Relaxed surfaces of Ti3Co4Ga (R-3m)

Miller indices refer to the conventional cell with roughly a = 4.2 Å, c = 20.6 Å. A slab's termination, or an adsorbate's site, needn't be the most stable one. Unless it was free, the lattice is the bulk crystal's, which may come from another functional.

A (11-20) slab (20 Co, 5 Ga and 15 Ti atoms, net moment 4.3 μB), relaxed in RPBE:
40
Lattice="7.2894 0 0 2.4298 6.9268 0 0 0 23.1171" pbc="T T F"
Ti 0 0 7.273
Ga 4.86 3.463 7.268
Ti 2.447 1.838 7.362
Ti 7.273 5.089 7.362
Co 7.267 2.488 7.547
Co 2.452 4.439 7.547
Co 4.895 0.807 7.563
Co 4.825 6.119 7.563
Ti 3.645 0 9.425
Co 1.195 0.839 9.437
Ti 6.057 1.803 9.448
Ti 3.663 5.123 9.448
Co 8.524 6.088 9.437
Co 3.595 2.532 9.477
Ga 1.215 3.463 9.481
Co 6.124 4.395 9.477
Ti 0 0 11.559
Co 4.867 0.814 11.559
Ti 2.431 1.796 11.559
Co 7.295 2.532 11.559
Ga 4.86 3.463 11.559
Co 2.424 4.394 11.559
Ti 7.288 5.131 11.559
Co 4.852 6.113 11.559
Co 3.595 2.532 13.64
Ga 1.215 3.463 13.636
Co 6.124 4.395 13.64
Ti 3.645 0 13.692
Co 1.195 0.839 13.68
Ti 6.057 1.803 13.669
Ti 3.663 5.123 13.669
Co 8.524 6.088 13.68
Co 4.895 0.807 15.554
Co 7.267 2.488 15.57
Co 2.452 4.439 15.57
Co 4.825 6.119 15.554
Ti 0 0 15.844
Ti 2.447 1.838 15.755
Ga 4.86 3.463 15.849
Ti 7.273 5.089 15.755

A (11-20) slab with Cl added as an adsorbate (1 Cl, 20 Co, 5 Ga and 15 Ti atoms, net moment 4.4 μB), relaxed in RPBE with the first 24 atoms held:
41
Lattice="7.2894 0 0 2.4298 6.9268 0 0 0 23.1171" pbc="T T F"
Ti 0 0 6.023
Ga 4.86 3.463 6.018
Ti 2.446 1.838 6.112
Ti 7.273 5.089 6.112
Co 4.895 0.807 6.313
Co 7.267 2.488 6.297
Co 2.452 4.439 6.297
Co 4.825 6.119 6.313
Ti 3.645 0 8.175
Co 1.195 0.839 8.187
Ti 6.057 1.803 8.198
Co 3.595 2.532 8.227
Ga 1.215 3.463 8.231
Co 6.124 4.395 8.227
Ti 3.663 5.123 8.198
Co 8.524 6.088 8.187
Ti 0 0 10.309
Co 4.867 0.814 10.309
Ti 2.431 1.796 10.309
Co 7.295 2.532 10.309
Ga 4.86 3.463 10.309
Co 2.424 4.394 10.309
Ti 7.288 5.131 10.309
Co 4.852 6.113 10.309
Co 1.197 0.832 12.416
Ti 6.065 1.79 12.403
Co 3.581 2.564 12.418
Ga 8.495 3.472 12.391
Co 6.123 4.39 12.377
Ti 3.661 5.132 12.427
Ti 6.083 6.919 12.424
Co 8.539 6.072 12.459
Co 4.898 0.806 14.271
Co 7.267 2.44 14.296
Co 4.869 6.107 14.276
Co 2.49 4.253 14.369
Ti 2.458 1.78 14.509
Ti 7.232 5.083 14.55
Ti 0.014 0.008 14.642
Ga 4.899 3.434 14.566
Cl 9.003 5.232 16.345

A (11-20) slab with OH added as an adsorbate (20 Co, 5 Ga, 1 H, 1 O and 15 Ti atoms, net moment 4.3 μB), relaxed in RPBE with the first 24 atoms held:
42
Lattice="7.2894 0 0 2.4298 6.9268 0 0 0 23.1171" pbc="T T F"
Ti 0 0 6.023
Ga 4.86 3.463 6.018
Ti 2.446 1.838 6.112
Ti 7.273 5.089 6.112
Co 4.895 0.807 6.313
Co 7.267 2.488 6.297
Co 2.452 4.439 6.297
Co 4.825 6.119 6.313
Ti 3.645 0 8.175
Co 1.195 0.839 8.187
Ti 6.057 1.803 8.198
Co 3.595 2.532 8.227
Ga 1.215 3.463 8.231
Co 6.124 4.395 8.227
Ti 3.663 5.123 8.198
Co 8.524 6.088 8.187
Ti 0 0 10.309
Co 4.867 0.814 10.309
Ti 2.431 1.796 10.309
Co 7.295 2.532 10.309
Ga 4.86 3.463 10.309
Co 2.424 4.394 10.309
Ti 7.288 5.131 10.309
Co 4.852 6.113 10.309
Ti 3.659 0.01 12.436
Ti 6.067 1.793 12.405
Co 3.597 2.517 12.38
Ga 1.213 3.448 12.367
Co 6.098 4.416 12.413
Ti 3.658 5.113 12.419
Co 8.535 6.08 12.42
Co 1.211 0.809 12.454
Co 4.974 0.804 14.293
Co 7.252 2.496 14.283
Co 2.44 4.361 14.296
Co 4.983 5.985 14.337
Ti 7.308 5.05 14.496
Ti 2.453 1.816 14.559
Ga 4.854 3.403 14.591
Ti 2.446 6.882 14.636
O 1.749 0.255 15.797
H 1.958 0.003 16.711
